Relaxed structures from a DFT study of these cases:
- Cu on Ru's site in RuAl (Pm-3m)
- Cu on Al's site in RuAl (Pm-3m)

They can include metastable forms and reference structures, such as a clean host or a free molecule. Learned potentials proposed many of the starting structures, and made any amorphous part.

A periodic cell (Al108CuRu107), relaxed in r2SCAN:
216
Lattice="8.9509 8.9509 8.9509 -8.9509 8.9509 -8.9509 -8.9509 -8.9509 8.9509" pbc="T T T"
Al -7.428 7.428 -7.428
Ru -8.951 5.967 -5.967
Ru -5.957 5.957 -5.957
Ru -5.967 8.951 -5.967
Al -10.44 4.473 -4.473
Al -7.462 4.473 -4.473
Al -4.475 4.475 -4.475
Al -7.463 7.463 -4.483
Al -4.473 7.462 -4.473
Al -4.473 10.44 -4.473
Ru -11.935 2.982 -2.982
Ru -8.951 2.981 -2.981
Ru -5.967 2.982 -2.982
Ru -2.994 2.994 -2.994
Ru -8.951 5.967 -2.983
Ru -5.969 5.969 -2.984
Ru -2.982 5.967 -2.982
Ru -5.967 8.951 -2.983
Ru -2.981 8.951 -2.981
Ru -2.982 11.935 -2.982
Al -13.434 1.488 -1.488
Al -10.445 1.489 -1.489
Al -7.457 1.489 -1.489
Al -4.468 1.488 -1.488
Al -1.523 1.523 -1.523
Al -10.443 4.475 -1.493
Al -7.458 4.475 -1.493
Al -4.478 4.478 -1.489
Al -1.488 4.468 -1.488
Al -7.462 7.462 -1.494
Al -4.475 7.458 -1.493
Al -1.489 7.457 -1.489
Al -4.475 10.443 -1.493
Al -1.489 10.445 -1.489
Al -1.488 13.434 -1.488
Ru -14.971 0 0
Ru -11.942 0 0
Ru -8.951 0 0
Ru -5.96 0 0
Ru -2.931 0 0
Cu 0 0 0
Ru 0 2.931 0
Ru -11.934 2.983 0
Ru -8.951 2.985 0
Ru -5.968 2.983 0
Ru -2.984 2.984 0
Ru -8.951 5.966 0
Ru -5.97 5.97 0
Ru -2.983 5.968 0
Ru 0 5.96 0
Ru -5.966 8.951 0
Ru -2.985 8.951 0
Ru 0 8.951 0
Ru -2.983 11.934 0
Ru 0 11.942 0
Ru 0 14.971 0
Al -13.434 -1.488 1.488
Al -10.445 -1.489 1.489
Al -7.457 -1.489 1.489
Al -4.468 -1.488 1.488
Al -1.523 -1.523 1.523
Al -13.434 1.488 1.488
Al -10.445 1.489 1.489
Al -7.457 1.489 1.489
Al -4.468 1.488 1.488
Al -1.523 1.523 1.523
Al 1.523 1.523 1.523
Al -10.443 4.475 1.493
Al -7.458 4.475 1.493
Al -4.478 4.478 1.489
Al -1.488 4.468 1.488
Al 1.488 4.468 1.488
Al -7.462 7.462 1.494
Al -4.475 7.458 1.493
Al -1.489 7.457 1.489
Al 1.489 7.457 1.489
Al -4.475 10.443 1.493
Al -1.489 10.445 1.489
Al 1.489 10.445 1.489
Al -1.488 13.434 1.488
Al 1.488 13.434 1.488
Ru 0 0 2.931
Ru -11.935 -2.982 2.982
Ru -8.951 -2.981 2.981
Ru -5.967 -2.982 2.982
Ru -2.994 -2.994 2.994
Ru -11.934 0 2.983
Ru -8.951 0 2.985
Ru -5.968 0 2.983
Ru -2.984 0 2.984
Ru -11.935 2.982 2.982
Ru -8.951 2.981 2.981
Ru -5.967 2.982 2.982
Ru -2.994 2.994 2.994
Ru 0 2.984 2.984
Ru 2.994 2.994 2.994
Ru -8.951 5.967 2.983
Ru -5.969 5.969 2.984
Ru -2.982 5.967 2.982
Ru 0 5.968 2.983
Ru 2.982 5.967 2.982
Ru -5.967 8.951 2.983
Ru -2.981 8.951 2.981
Ru 0 8.951 2.985
Ru 2.981 8.951 2.981
Ru -2.982 11.935 2.982
Ru 0 11.934 2.983
Ru 2.982 11.935 2.982
Al -10.44 -4.473 4.473
Al -7.462 -4.473 4.473
Al -4.475 -4.475 4.475
Al -10.443 -1.493 4.475
Al -7.458 -1.493 4.475
Al -4.478 -1.489 4.478
Al -1.488 -1.488 4.468
Al -10.443 1.493 4.475
Al -7.458 1.493 4.475
Al -4.478 1.489 4.478
Al -1.488 1.488 4.468
Al 1.488 1.488 4.468
Al -10.44 4.473 4.473
Al -7.462 4.473 4.473
Al -4.475 4.475 4.475
Al -1.489 4.478 4.478
Al 1.489 4.478 4.478
Al 4.475 4.475 4.475
Al -7.463 7.463 4.483
Al -4.473 7.462 4.473
Al -1.493 7.458 4.475
Al 1.493 7.458 4.475
Al 4.473 7.462 4.473
Al -4.473 10.44 4.473
Al -1.493 10.443 4.475
Al 1.493 10.443 4.475
Al 4.473 10.44 4.473
Ru -8.951 -5.967 5.967
Ru -5.957 -5.957 5.957
Ru -8.951 -2.983 5.967
Ru -5.969 -2.984 5.969
Ru -2.982 -2.982 5.967
Ru -8.951 0 5.966
Ru -5.97 0 5.97
Ru -2.983 0 5.968
Ru 0 0 5.96
Ru -8.951 2.983 5.967
Ru -5.969 2.984 5.969
Ru -2.982 2.982 5.967
Ru 0 2.983 5.968
Ru 2.982 2.982 5.967
Ru -8.951 5.967 5.967
Ru -5.957 5.957 5.957
Ru -2.984 5.969 5.969
Ru 0 5.97 5.97
Ru 2.984 5.969 5.969
Ru 5.957 5.957 5.957
Ru -5.967 8.951 5.967
Ru -2.983 8.951 5.967
Ru 0 8.951 5.966
Ru 2.983 8.951 5.967
Ru 5.967 8.951 5.967
Al -7.428 -7.428 7.428
Al -7.428 7.428 7.428
Al 7.428 7.428 7.428
Al -7.463 -4.483 7.463
Al -4.473 -4.473 7.462
Al -7.462 -1.494 7.462
Al -4.475 -1.493 7.458
Al -1.489 -1.489 7.457
Al -7.462 1.494 7.462
Al -4.475 1.493 7.458
Al -1.489 1.489 7.457
Al 1.489 1.489 7.457
Al -7.463 4.483 7.463
Al -4.473 4.473 7.462
Al -1.493 4.475 7.458
Al 1.493 4.475 7.458
Al 4.473 4.473 7.462
Al -4.483 7.463 7.463
Al -1.494 7.462 7.462
Al 1.494 7.462 7.462
Al 4.483 7.463 7.463
Ru -5.967 -5.967 8.951
Ru -5.967 -2.983 8.951
Ru -2.981 -2.981 8.951
Ru -5.966 0 8.951
Ru -2.985 0 8.951
Ru 0 0 8.951
Ru -5.967 2.983 8.951
Ru -2.981 2.981 8.951
Ru 0 2.985 8.951
Ru 2.981 2.981 8.951
Ru -5.967 5.967 8.951
Ru -2.983 5.967 8.951
Ru 0 5.966 8.951
Ru 2.983 5.967 8.951
Ru 5.967 5.967 8.951
Al -4.473 -4.473 10.44
Al -4.475 -1.493 10.443
Al -1.489 -1.489 10.445
Al -4.475 1.493 10.443
Al -1.489 1.489 10.445
Al 1.489 1.489 10.445
Al -4.473 4.473 10.44
Al -1.493 4.475 10.443
Al 1.493 4.475 10.443
Al 4.473 4.473 10.44
Ru -2.982 -2.982 11.935
Ru -2.983 0 11.934
Ru 0 0 11.942
Ru -2.982 2.982 11.935
Ru 0 2.983 11.934
Ru 2.982 2.982 11.935
Al -1.488 -1.488 13.434
Al -1.488 1.488 13.434
Al 1.488 1.488 13.434
Ru 0 0 14.971

A periodic cell (Al107CuRu108), relaxed in r2SCAN:
216
Lattice="8.9509 8.9509 8.9509 -8.9509 8.9509 -8.9509 -8.9509 -8.9509 8.9509" pbc="T T T"
Ru -8.954 5.972 -5.964
Ru -5.964 5.972 -5.964
Ru -5.98 8.964 -5.98
Al -10.443 4.475 -4.475
Al -7.459 4.477 -4.477
Al -4.475 4.475 -4.475
Al -7.459 7.461 -4.478
Al -4.475 7.458 -4.475
Al -4.478 10.443 -4.478
Ru -11.935 2.983 -2.984
Ru -8.95 2.983 -2.984
Ru -5.968 2.983 -2.984
Ru -2.984 2.983 -2.984
Ru -8.95 5.967 -2.984
Ru -5.968 5.967 -2.984
Ru -2.984 5.967 -2.984
Ru -5.964 8.948 -2.988
Ru -2.984 8.952 -2.984
Ru -2.984 11.934 -2.984
Al -13.429 1.492 -1.49
Al -10.444 1.492 -1.49
Al -7.459 1.492 -1.49
Al -4.474 1.492 -1.49
Al -1.49 1.492 -1.49
Al -10.442 4.476 -1.493
Al -7.459 4.475 -1.491
Al -4.476 4.476 -1.493
Al -1.493 4.476 -1.493
Al -7.459 7.461 -1.493
Al -4.475 7.458 -1.491
Al -1.493 7.46 -1.493
Al -4.477 10.443 -1.493
Al -1.491 10.443 -1.491
Al -1.493 13.426 -1.493
Ru -14.931 0.013 0.013
Ru -8.954 0 0
Ru -5.964 0 0
Ru 0.013 0.013 0.013
Ru -11.939 2.987 -0.003
Ru -8.954 2.983 0
Ru -5.964 2.983 0
Ru -2.979 2.987 -0.003
Ru 0.013 2.971 0.013
Ru -8.95 5.967 0
Ru -5.968 5.967 0
Ru -2.984 5.967 0.001
Ru -0.003 5.963 -0.003
Ru 0 8.948 0
Ru -5.968 8.951 -0.003
Ru -2.984 8.951 0
Ru -2.984 11.934 0
Ru 0 11.937 0
Ru -0.003 14.922 -0.003
Al -13.429 -1.49 1.492
Al -10.444 -1.49 1.492
Al -7.459 -1.49 1.492
Al -4.474 -1.49 1.492
Al -1.49 -1.49 1.492
Al -13.42 1.492 1.492
Al -10.447 1.492 1.492
Al -7.459 1.492 1.492
Al -4.471 1.492 1.492
Al -1.499 1.492 1.492
Cu 1.492 1.492 1.492
Al -10.444 4.474 1.492
Al -7.459 4.474 1.492
Al -4.474 4.474 1.492
Al -1.49 4.473 1.492
Al 1.492 4.482 1.492
Al -7.459 7.46 1.492
Al -4.476 7.46 1.492
Al -1.49 7.458 1.492
Al 1.492 7.455 1.492
Al -4.477 10.443 1.492
Al -1.49 10.443 1.492
Al 1.492 10.443 1.492
Al -1.49 13.427 1.492
Al 1.492 13.431 1.492
Al 1.492 16.403 1.492
Ru -11.935 -2.984 2.983
Ru -8.95 -2.984 2.983
Ru -5.968 -2.984 2.983
Ru -2.984 -2.984 2.983
Ru -11.939 -0.003 2.987
Ru -8.954 0 2.983
Ru -5.964 0 2.983
Ru -2.979 -0.003 2.987
Ru 0.013 0.013 2.971
Ru -11.939 2.987 2.987
Ru -8.954 2.983 2.983
Ru -5.964 2.983 2.983
Ru -2.979 2.987 2.987
Ru 0.013 2.971 2.971
Ru 2.971 2.971 2.971
Ru -8.95 5.967 2.983
Ru -5.968 5.967 2.983
Ru -2.984 5.967 2.983
Ru -0.003 5.963 2.987
Ru 2.987 5.963 2.987
Ru 0 8.948 2.983
Ru 2.983 8.948 2.983
Ru -5.968 8.951 2.987
Ru -2.984 8.951 2.983
Ru -2.984 11.934 2.983
Ru 0 11.937 2.983
Ru 2.983 11.937 2.983
Al -10.443 -4.475 4.475
Al -7.459 -4.477 4.477
Al -4.475 -4.475 4.475
Al -10.442 -1.493 4.476
Al -7.459 -1.491 4.475
Al -4.476 -1.493 4.476
Al -1.493 -1.493 4.476
Al -10.444 1.492 4.474
Al -7.459 1.492 4.474
Al -4.474 1.492 4.474
Al -1.49 1.492 4.473
Al 1.492 1.492 4.482
Al -10.442 4.476 4.476
Al -7.459 4.475 4.475
Al -4.476 4.476 4.476
Al -1.493 4.476 4.476
Al 1.492 4.473 4.473
Al 4.476 4.476 4.476
Al -7.459 7.461 4.477
Al -4.475 7.458 4.475
Al -1.493 7.46 4.476
Al 1.492 7.458 4.474
Al 4.476 7.46 4.476
Al -4.477 10.443 4.477
Al -1.491 10.443 4.475
Al 1.492 10.443 4.474
Al 4.475 10.443 4.475
Ru -8.954 -5.964 5.972
Ru -5.964 -5.964 5.972
Ru -8.95 -2.984 5.967
Ru -5.968 -2.984 5.967
Ru -2.984 -2.984 5.967
Ru -8.95 0 5.967
Ru -5.968 0 5.967
Ru -2.984 0.001 5.967
Ru -0.003 -0.003 5.963
Ru -8.95 2.983 5.967
Ru -5.968 2.983 5.967
Ru -2.984 2.983 5.967
Ru -0.003 2.987 5.963
Ru 2.987 2.987 5.963
Ru -8.95 5.967 5.967
Ru -5.968 5.967 5.967
Ru -2.984 5.967 5.967
Ru 0.001 5.967 5.967
Ru 2.983 5.967 5.967
Ru 5.967 5.967 5.967
Ru -5.964 8.948 5.972
Ru -2.984 8.952 5.967
Ru 0 8.951 5.967
Ru 2.983 8.951 5.967
Ru 5.967 8.952 5.967
Al -7.459 -4.478 7.461
Al -4.475 -4.475 7.458
Al -7.459 -1.493 7.461
Al -4.475 -1.491 7.458
Al -1.493 -1.493 7.46
Al -7.459 1.492 7.46
Al -4.476 1.492 7.46
Al -1.49 1.492 7.458
Al 1.492 1.492 7.455
Al -7.459 4.477 7.461
Al -4.475 4.475 7.458
Al -1.493 4.476 7.46
Al 1.492 4.474 7.458
Al 4.476 4.476 7.46
Al -7.459 7.461 7.461
Al -4.475 7.458 7.458
Al -1.491 7.458 7.458
Al 1.492 7.46 7.46
Al 4.475 7.458 7.458
Al 7.458 7.458 7.458
Ru -5.964 -2.988 8.948
Ru 0 0 8.948
Ru 0 2.983 8.948
Ru 2.983 2.983 8.948
Ru -5.964 5.972 8.948
Ru -2.988 8.948 8.948
Ru 5.972 8.948 8.948
Ru -5.98 -5.98 8.964
Ru -2.984 -2.984 8.952
Ru -5.968 -0.003 8.951
Ru -2.984 0 8.951
Ru -5.968 2.987 8.951
Ru -2.984 2.983 8.951
Ru -2.984 5.967 8.952
Ru 0 5.967 8.951
Ru 2.983 5.967 8.951
Ru 5.967 5.967 8.952
Al -4.478 -4.478 10.443
Al -4.477 -1.493 10.443
Al -1.491 -1.491 10.443
Al -4.477 1.492 10.443
Al -1.49 1.492 10.443
Al 1.492 1.492 10.443
Al -4.477 4.477 10.443
Al -1.491 4.475 10.443
Al 1.492 4.474 10.443
Al 4.475 4.475 10.443
Ru -2.984 -2.984 11.934
Ru -2.984 0 11.934
Ru 0 0 11.937
Ru -2.984 2.983 11.934
Ru 0 2.983 11.937
Ru 2.983 2.983 11.937
Al -1.493 -1.493 13.426
Al -1.49 1.492 13.427
Al 1.492 1.492 13.431
Ru -0.003 -0.003 14.922
Al 1.492 1.492 16.403
